Relaxed structures: P6/mmm LaGa2(10-12) on Cmcm InPO4(112)

3 cells of LaGa2(10-12) on 2 of InPO4(112), with [4-2-2-3] along [1-10]; the film is strained by −0.4% and −3.7% in the plane and +1.8% along its normal. The learned potential PET-MAD placed the film on the substrate, for up to three pairs of terminations. DFT then relaxed up to 6 Å on each side of the interface, with the rest of the substrate held and the rest of the film rigid, and the same atoms of each slab alone.

The interface (42 Ga, 28 In, 21 La, 112 O and 28 P atoms), relaxed in r2SCAN+rVV10:
231
Lattice="-9.5663 0 0 3.6287 -11.1517 0 0 0 44.8" pbc="T T F"
O -5.147 -3.308 6.522
O -0.363 -3.308 6.522
O -6.895 -5.247 6.574
O -2.112 -5.247 6.574
O -2.489 -8.832 7.127
O 2.294 -8.832 7.127
O -5.228 -0.039 7.163
O -0.445 -0.039 7.163
P -6.338 -3.95 7.256
P -1.555 -3.95 7.256
O -7.332 -2.8 7.433
O -2.549 -2.8 7.433
In -6.694 -6.963 7.734
In -1.911 -6.963 7.734
In -4.27 -1.773 7.661
In 0.513 -1.773 7.661
P -2.344 -10.122 8.001
P 2.439 -10.122 8.001
O -3.726 -10.692 8.386
O 1.057 -10.692 8.386
O -4.808 -7.275 8.568
O -0.025 -7.275 8.568
O -5.812 -4.461 8.609
O -1.029 -4.461 8.609
O -6.387 -9.691 9.272
O -1.604 -9.691 9.272
O -2.74 -6.623 9.673
O 2.043 -6.623 9.673
O -9.086 -1.322 9.774
O -4.303 -1.322 9.774
P -4.233 -7.034 9.969
P 0.55 -7.034 9.969
O -8.254 -3.622 10.05
O -3.471 -3.622 10.05
In -4.735 -10.408 10.271
In 0.048 -10.408 10.271
In -6.583 -4.807 10.476
In -1.8 -4.807 10.476
O -4.25 -8.32 10.838
O 0.533 -8.32 10.838
O -4.847 -5.942 10.807
O -0.064 -5.942 10.807
P -4.173 -2.518 10.795
P 0.61 -2.518 10.795
O -5.618 -2.959 11.169
O -0.835 -2.959 11.169
O -3.089 -10.986 11.392
O 1.695 -10.986 11.392
O -8.293 -2.02 12.058
O -3.51 -2.02 12.058
O -5.754 -10.097 12.349
O -0.971 -10.097 12.349
O -7.178 -4.729 12.508
O -2.395 -4.729 12.508
P -2.434 -10.534 12.684
P 2.349 -10.534 12.684
O -6.479 -7.103 12.702
O -1.695 -7.103 12.702
In -4.783 -8.252 13.072
In 0 -8.252 13.072
In -6.598 -2.676 13.072
In -1.814 -2.676 13.072
O -3.088 -9.402 13.441
O 1.695 -9.402 13.441
P -7.132 -5.97 13.459
P -2.349 -5.97 13.459
O -6.017 -0.623 13.635
O -1.234 -0.623 13.635
O -3.813 -6.407 13.794
O 0.971 -6.407 13.794
O -4.902 -3.332 14.085
O -0.119 -3.332 14.085
O -6.479 -5.533 14.75
O -1.695 -5.533 14.75
O -7.568 -2.458 15.041
O -2.785 -2.458 15.041
O -5.363 -8.242 15.2
O -0.58 -8.242 15.2
O -4.664 -10.616 15.394
O 0.119 -10.616 15.394
P -4.249 -2.895 15.376
P 0.534 -2.895 15.376
In -4.783 -6.189 15.764
In 0 -6.189 15.764
In -6.598 -0.613 15.764
In -1.814 -0.613 15.764
O -4.902 -1.763 16.134
O -0.119 -1.763 16.134
P -5.318 -9.483 16.151
P -0.535 -9.483 16.151
O -4.203 -4.136 16.327
O 0.58 -4.136 16.327
O -1.998 -9.92 16.486
O 2.785 -9.92 16.486
O -3.088 -6.845 16.777
O 1.695 -6.845 16.777
O -4.664 -9.046 17.442
O 0.119 -9.046 17.442
O -5.754 -5.971 17.733
O -0.971 -5.971 17.733
O -7.178 -0.603 17.892
O -2.395 -0.603 17.892
P -7.217 -6.408 18.068
P -2.434 -6.408 18.068
O -6.479 -2.977 18.086
O -1.695 -2.977 18.086
In -2.969 -9.702 18.456
In 1.814 -9.702 18.456
In -4.783 -4.126 18.456
In 0 -4.126 18.456
O -3.088 -5.275 18.826
O 1.695 -5.275 18.826
P -7.132 -1.844 18.843
P -2.349 -1.844 18.843
O -2.389 -7.649 19.019
O 2.395 -7.649 19.019
O -8.596 -2.281 19.178
O -3.813 -2.281 19.178
O -6.057 -10.358 19.469
O -1.273 -10.358 19.469
O -1.653 -1.427 20.122
O -6.533 -1.433 20.171
O 0.826 -9.465 20.449
O -3.964 -9.39 20.405
O -5.355 -4.104 20.628
O 0.208 -6.628 20.694
O -0.127 -4.131 20.687
P -5.357 -9.995 20.753
P -0.632 -9.942 20.783
In -2.908 -7.505 21.111
O -4.721 -6.478 21.091
In -4.787 -1.999 21.139
In 1.934 -7.658 21.197
In 0.034 -2.067 21.191
O -1.981 -5.649 21.325
P -0.486 -5.483 21.396
O -6.129 -9.029 21.643
O -1.353 -8.852 21.585
O -8.791 -0.136 21.643
P -5.427 -5.265 21.675
O -4.249 -0.029 21.708
O -6.92 -5.72 21.851
O -3.081 -2.833 21.915
O -0.044 -5.389 22.887
O -5.869 -1.666 22.965
O -5.027 -4.723 23.053
O -0.989 -2.053 23.065
O -7.885 -3.135 23.152
P -2.367 -2.715 23.232
O -2.947 -7.062 23.308
O -3.721 -9.445 23.364
O 1.488 -7.721 23.373
O 0.72 -10.099 23.692
O -5.356 -7.532 23.821
In -5.607 -10.68 23.856
In -1.659 -10.722 23.921
In -7.62 -5.265 23.943
O -2.3 -4.111 23.89
P -6.967 -2.18 23.901
P -3.929 -8.045 23.959
P 0.643 -8.672 24.2
O -3.212 -1.935 24.293
O -0.786 -8.187 24.435
In -1.361 -6.033 24.449
O -7.679 -0.972 24.527
O -6.273 -2.841 25.157
La -4.263 -4.098 25.258
O -3.711 -8.07 25.494
O 1.212 -8.766 25.684
La -2.338 -0.244 25.711
La -6.196 -7.801 25.987
Ga 0.336 -1.776 26.921
Ga -1.5 -5.462 26.951
La -6.361 -1.022 27.047
Ga -3.322 -9.305 27.068
Ga -1.604 -3.075 27.27
Ga -5.492 -10.544 27.405
La -0.52 -8.229 27.456
La 1.342 -4.496 27.54
Ga -3.354 -6.865 27.758
Ga -5.454 -5.794 28.29
Ga -3.581 -2.108 28.255
Ga 2.202 -9.628 28.648
Ga 0.162 -10.949 28.961
Ga 2.215 -7.224 29.086
Ga -5.395 -3.504 29.072
La -4.602 -8.647 29.842
La -2.523 -4.788 29.787
La -0.658 -1.229 29.83
Ga -7.317 -2.606 30.214
Ga -1.663 -10.064 30.297
Ga 0.308 -6.329 30.277
Ga -1.653 -7.695 30.818
Ga -7.206 -0.309 30.936
Ga 0.426 -4.027 30.993
La 1.277 -9.134 31.632
La -6.31 -5.417 31.632
La -4.331 -1.7 31.632
Ga -5.43 -10.546 32.275
Ga -3.451 -6.829 32.275
Ga -1.472 -3.111 32.275
Ga -5.363 -8.218 32.931
Ga -3.384 -4.5 32.931
Ga -1.404 -0.783 32.931
La -2.473 -9.647 33.51
La -0.494 -5.929 33.51
La -8.081 -2.212 33.51
Ga 0.319 -10.981 34.186
Ga 2.298 -7.264 34.186
Ga -5.289 -3.546 34.186
Ga 0.499 -8.71 35.093
Ga -7.088 -4.992 35.093
Ga -5.109 -1.275 35.093
La 3.287 -10.113 35.379
La -4.3 -6.395 35.379
La -2.321 -2.678 35.379
Ga -1.577 -7.74 35.957
Ga 0.402 -4.023 35.957
Ga -7.185 -0.305 35.957
Ga -3.524 -9.122 36.626
Ga -1.545 -5.404 36.626
Ga 0.434 -1.687 36.626
La -0.703 -10.438 37.462
La 1.276 -6.72 37.462
La -6.311 -3.003 37.462
Ga -5.544 -8.136 37.673
Ga -3.565 -4.419 37.673
Ga -1.586 -0.702 37.673
Ga 2.008 -9.461 38.238
Ga -5.58 -5.744 38.238
Ga -3.6 -2.027 38.238

The strained slab of P6/mmm LaGa2(10-12) alone (42 Ga and 21 La atoms), relaxed in r2SCAN+rVV10:
63
Lattice="-9.5663 0 0 3.6287 -11.1517 0 0 0 25.6" pbc="T T F"
La -6.593 -7.727 6.671
La -4.613 -4.009 6.671
La -2.634 -0.292 6.671
Ga -3.577 -9.249 7.264
Ga -1.597 -5.532 7.265
Ga 0.382 -1.815 7.265
Ga -5.693 -10.53 7.522
Ga -3.714 -6.813 7.524
Ga -1.734 -3.095 7.524
La -0.865 -8.25 8.379
La 1.114 -4.534 8.379
La -6.472 -0.815 8.38
Ga 2.017 -9.636 8.964
Ga -5.57 -5.92 8.965
Ga -3.59 -2.202 8.965
Ga 0.103 -11.026 9.665
Ga 2.081 -7.309 9.664
Ga -5.507 -3.591 9.661
La -4.659 -8.709 10.308
La -2.679 -4.991 10.308
La -0.7 -1.274 10.308
Ga -1.808 -10.125 10.879
Ga 0.172 -6.408 10.881
Ga -7.413 -2.691 10.883
Ga -1.702 -7.811 11.56
Ga 0.275 -4.092 11.557
Ga -7.311 -0.376 11.559
La 1.19 -9.225 12.24
La -6.398 -5.508 12.24
La -4.418 -1.791 12.24
Ga -5.518 -10.637 12.884
Ga -3.539 -6.92 12.884
Ga -1.56 -3.202 12.884
Ga -5.45 -8.309 13.54
Ga -3.471 -4.591 13.54
Ga -1.492 -0.874 13.54
La -2.56 -9.738 14.118
La -0.581 -6.02 14.118
La -8.168 -2.303 14.118
Ga 0.231 -11.072 14.795
Ga 2.211 -7.355 14.795
Ga -5.377 -3.637 14.795
Ga 0.412 -8.8 15.701
Ga -7.175 -5.083 15.701
Ga -5.196 -1.366 15.701
La 3.199 -10.204 15.988
La -4.388 -6.486 15.988
La -2.409 -2.769 15.988
Ga -1.665 -7.831 16.566
Ga 0.314 -4.114 16.566
Ga -7.273 -0.396 16.566
Ga -3.612 -9.213 17.234
Ga -1.633 -5.495 17.234
Ga 0.346 -1.778 17.234
La -0.791 -10.528 18.07
La 1.189 -6.811 18.07
La -6.399 -3.094 18.07
Ga -5.632 -8.227 18.281
Ga -3.653 -4.51 18.281
Ga -1.674 -0.793 18.281
Ga 1.92 -9.552 18.846
Ga -5.667 -5.835 18.846
Ga -3.688 -2.118 18.846

The interface (42 Ga, 28 In, 21 La, 112 O and 28 P atoms), relaxed in r2SCAN+rVV10:
231
Lattice="-9.5663 0 0 3.6287 -11.1517 0 0 0 44.8" pbc="T T F"
O -6.895 -5.247 6.634
O -2.112 -5.247 6.634
O -5.147 -3.308 6.582
O -0.363 -3.308 6.582
O -2.489 -8.832 7.187
O 2.294 -8.832 7.187
O -5.228 -0.039 7.222
O -0.445 -0.039 7.222
P -6.338 -3.95 7.316
P -1.555 -3.95 7.316
O -7.332 -2.8 7.492
O -2.549 -2.8 7.492
In -4.27 -1.773 7.72
In 0.513 -1.773 7.72
In -6.694 -6.963 7.793
In -1.911 -6.963 7.793
P -2.344 -10.122 8.06
P 2.439 -10.122 8.06
O -3.726 -10.692 8.446
O 1.057 -10.692 8.446
O -4.808 -7.275 8.628
O -0.025 -7.275 8.628
O -5.812 -4.461 8.669
O -1.029 -4.461 8.669
O -6.387 -9.691 9.331
O -1.604 -9.691 9.331
O -2.74 -6.623 9.733
O 2.043 -6.623 9.733
O -9.086 -1.322 9.833
O -4.303 -1.322 9.833
P -4.233 -7.034 10.028
P 0.55 -7.034 10.028
O -8.254 -3.622 10.109
O -3.471 -3.622 10.109
In -4.735 -10.408 10.331
In 0.048 -10.408 10.331
In -6.583 -4.807 10.536
In -1.8 -4.807 10.536
O -4.25 -8.32 10.898
O 0.533 -8.32 10.898
O -4.847 -5.942 10.867
O -0.064 -5.942 10.867
P -4.173 -2.518 10.854
P 0.61 -2.518 10.854
O -5.618 -2.959 11.229
O -0.835 -2.959 11.229
O -3.089 -10.986 11.451
O 1.695 -10.986 11.451
O -8.293 -2.02 12.118
O -3.51 -2.02 12.118
O -5.754 -10.097 12.409
O -0.971 -10.097 12.409
O -7.178 -4.729 12.568
O -2.395 -4.729 12.568
P -2.434 -10.534 12.744
P 2.349 -10.534 12.744
O -6.479 -7.103 12.761
O -1.695 -7.103 12.761
In -4.783 -8.252 13.131
In 0 -8.252 13.131
In -6.598 -2.676 13.131
In -1.814 -2.676 13.131
O -3.088 -9.402 13.501
O 1.695 -9.402 13.501
P -7.132 -5.97 13.519
P -2.349 -5.97 13.519
O -6.017 -0.623 13.694
O -1.234 -0.623 13.694
O -3.813 -6.407 13.854
O 0.971 -6.407 13.854
O -4.902 -3.332 14.145
O -0.119 -3.332 14.145
O -6.479 -5.533 14.81
O -1.695 -5.533 14.81
O -7.568 -2.458 15.101
O -2.785 -2.458 15.101
O -5.363 -8.242 15.26
O -0.58 -8.242 15.26
P -4.249 -2.895 15.436
P 0.534 -2.895 15.436
O -4.664 -10.616 15.453
O 0.119 -10.616 15.453
In -4.783 -6.189 15.823
In 0 -6.189 15.823
In -6.598 -0.613 15.823
In -1.814 -0.613 15.823
P -5.318 -9.483 16.211
P -0.535 -9.483 16.211
O -4.902 -1.763 16.193
O -0.119 -1.763 16.193
O -4.203 -4.136 16.387
O 0.58 -4.136 16.387
O -1.998 -9.92 16.546
O 2.785 -9.92 16.546
O -3.088 -6.845 16.837
O 1.695 -6.845 16.837
O -4.664 -9.046 17.502
O 0.119 -9.046 17.502
O -5.754 -5.971 17.793
O -0.971 -5.971 17.793
O -7.178 -0.603 17.952
O -2.395 -0.603 17.952
P -7.217 -6.408 18.128
P -2.434 -6.408 18.128
O -6.479 -2.977 18.145
O -1.695 -2.977 18.145
In -2.969 -9.702 18.515
In 1.814 -9.702 18.515
In -4.783 -4.126 18.515
In 0 -4.126 18.515
O -3.088 -5.275 18.885
O 1.695 -5.275 18.885
P -7.132 -1.844 18.903
P -2.349 -1.844 18.903
O -2.389 -7.649 19.078
O 2.395 -7.649 19.078
O -8.596 -2.281 19.238
O -3.813 -2.281 19.238
O -6.057 -10.358 19.529
O -1.273 -10.358 19.529
O -6.513 -1.397 20.205
O -1.716 -1.405 20.203
O 0.851 -9.461 20.448
O -3.939 -9.498 20.495
O -5.276 -4.109 20.688
P -0.594 -9.957 20.834
P -5.415 -9.911 20.84
O -4.568 -6.505 20.775
O -0.557 -4.074 20.767
O 0.14 -6.418 20.915
In 0.031 -1.964 21.142
In -2.88 -7.649 21.161
In 1.781 -7.632 21.208
In -4.788 -1.921 21.186
P -5.239 -5.398 21.545
O -1.243 -8.81 21.593
O -6.056 -8.747 21.568
P -0.517 -5.318 21.72
O -5.408 -11.132 21.833
O -4.121 -0.027 21.76
O -6.702 -5.837 21.907
O -1.981 -5.824 22.029
O -3.201 -2.792 22.178
O -7.885 -2.693 22.162
O -4.635 -5.131 22.948
O 0.106 -4.956 23.073
O -1.032 -1.899 23.077
O -5.744 -1.847 23.186
O -3.472 -7.878 23.252
O 1.218 -7.719 23.272
O -2.948 -10.369 23.434
O 1.759 -10.191 23.361
P -7.151 -2.389 23.445
P -2.461 -2.448 23.424
P -3.546 -9.159 24.083
P 1.11 -9.018 24.084
In -6.559 -5.813 24.108
In -2.852 -5.81 24.067
In -0.242 -0.128 24.058
O -2.118 -3.718 24.221
O -7.095 -3.706 24.276
O -7.994 -1.485 24.393
O -3.176 -1.515 24.432
O -5.063 -9.391 24.472
O -0.302 -9.374 24.536
In -4.96 -0.145 24.62
La 0.185 -3.712 25.099
O 1.946 -8.68 25.383
O -2.945 -8.989 25.503
Ga -5.764 -8.143 25.97
Ga -5.177 -5.8 26.483
Ga -3.066 -2.122 26.506
Ga -2.78 -4.604 26.615
Ga -0.869 -1.104 26.65
La -4.216 -10.799 26.852
Ga 2.274 -9.832 26.995
La -2.293 -7.404 27.064
Ga -5.175 -1.06 27.324
Ga -7.257 -4.885 27.615
Ga 0.459 -8.663 28.201
Ga -7.147 -2.515 28.194
Ga 0.421 -6.226 28.313
Ga -1.523 -10.042 28.656
La -4.498 -3.893 28.924
La -6.327 -7.607 29.038
Ga 0.31 -1.575 29.076
La -2.506 -0.288 29.154
Ga -1.592 -5.238 29.38
Ga -3.578 -9.016 29.491
Ga -5.379 -10.507 30.324
Ga -3.381 -6.714 30.318
Ga -1.381 -3.03 30.371
La 1.389 -4.325 30.774
La -6.279 -0.744 30.815
La -0.655 -8.05 30.962
Ga 2.247 -9.531 31.516
Ga -5.341 -5.814 31.516
Ga -3.361 -2.097 31.516
Ga 0.335 -10.92 32.172
Ga 2.314 -7.203 32.172
Ga -5.273 -3.485 32.172
La -4.389 -8.612 32.818
La -2.41 -4.895 32.818
La -0.431 -1.178 32.818
Ga -1.536 -9.998 33.431
Ga 0.443 -6.281 33.431
Ga -7.144 -2.564 33.431
Ga -1.43 -7.688 34.145
Ga 0.549 -3.971 34.145
Ga -7.038 -0.254 34.145
La 1.402 -9.099 34.665
La -6.186 -5.381 34.665
La -4.206 -1.664 34.665
Ga -5.314 -10.493 35.383
Ga -3.335 -6.776 35.383
Ga -1.355 -3.058 35.383
Ga -5.286 -8.148 36.063
Ga -3.307 -4.43 36.063
Ga -1.327 -0.713 36.063
La -2.392 -9.557 36.627
La -0.413 -5.839 36.627
La -8 -2.122 36.627
Ga 0.436 -10.975 37.524
Ga -7.151 -7.258 37.524
Ga -5.172 -3.541 37.524
Ga 0.275 -8.533 37.757
Ga -7.312 -4.816 37.757
Ga -5.333 -1.099 37.757
La -6.27 -10.045 38.298
La -4.291 -6.328 38.298
La -2.312 -2.61 38.298

The strained slab of P6/mmm LaGa2(10-12) alone (42 Ga and 21 La atoms), relaxed in r2SCAN+rVV10:
63
Lattice="-9.5663 0 0 3.6287 -11.1517 0 0 0 25.6" pbc="T T F"
Ga -5.25 -8.161 6.66
Ga -3.27 -4.444 6.661
Ga -1.292 -0.726 6.66
Ga 2.281 -9.473 7.178
Ga -5.306 -5.756 7.178
Ga -3.327 -2.039 7.178
La -4.498 -10.915 7.429
La -2.519 -7.198 7.428
La -0.539 -3.48 7.428
Ga 0.283 -8.512 8.274
Ga -7.304 -4.795 8.273
Ga -5.325 -1.078 8.272
Ga -1.662 -9.897 8.978
Ga 0.317 -6.179 8.977
Ga -7.27 -2.462 8.977
La -6.488 -7.552 9.543
La -4.509 -3.834 9.543
La -2.529 -0.118 9.543
Ga -3.682 -8.932 9.946
Ga -1.703 -5.215 9.945
Ga 0.276 -1.498 9.945
Ga -5.431 -10.403 10.899
Ga -3.452 -6.686 10.899
Ga -1.472 -2.969 10.899
La -0.677 -8.036 11.391
La 1.303 -4.319 11.391
La -6.285 -0.602 11.391
Ga 2.19 -9.458 12.06
Ga -5.397 -5.74 12.06
Ga -3.418 -2.023 12.06
Ga 0.278 -10.847 12.716
Ga 2.258 -7.129 12.716
Ga -5.33 -3.412 12.716
La -4.446 -8.539 13.362
La -2.467 -4.822 13.362
La -0.487 -1.105 13.362
Ga -1.592 -9.925 13.976
Ga 0.387 -6.208 13.976
Ga -7.2 -2.491 13.976
Ga -1.486 -7.615 14.689
Ga 0.493 -3.898 14.689
Ga -7.094 -0.18 14.689
La 1.345 -9.025 15.209
La -6.242 -5.308 15.209
La -4.263 -1.591 15.209
Ga -5.37 -10.419 15.927
Ga -3.391 -6.702 15.927
Ga -1.412 -2.985 15.927
Ga -5.342 -8.074 16.607
Ga -3.363 -4.357 16.607
Ga -1.384 -0.64 16.607
La -2.448 -9.483 17.171
La -0.469 -5.766 17.171
La -8.056 -2.049 17.171
Ga 0.38 -10.902 18.068
Ga -7.207 -7.185 18.068
Ga -5.228 -3.468 18.068
Ga 0.218 -8.46 18.301
Ga -7.369 -4.742 18.301
Ga -5.389 -1.025 18.301
La 3.24 -9.971 18.843
La -4.347 -6.254 18.843
La -2.368 -2.537 18.843
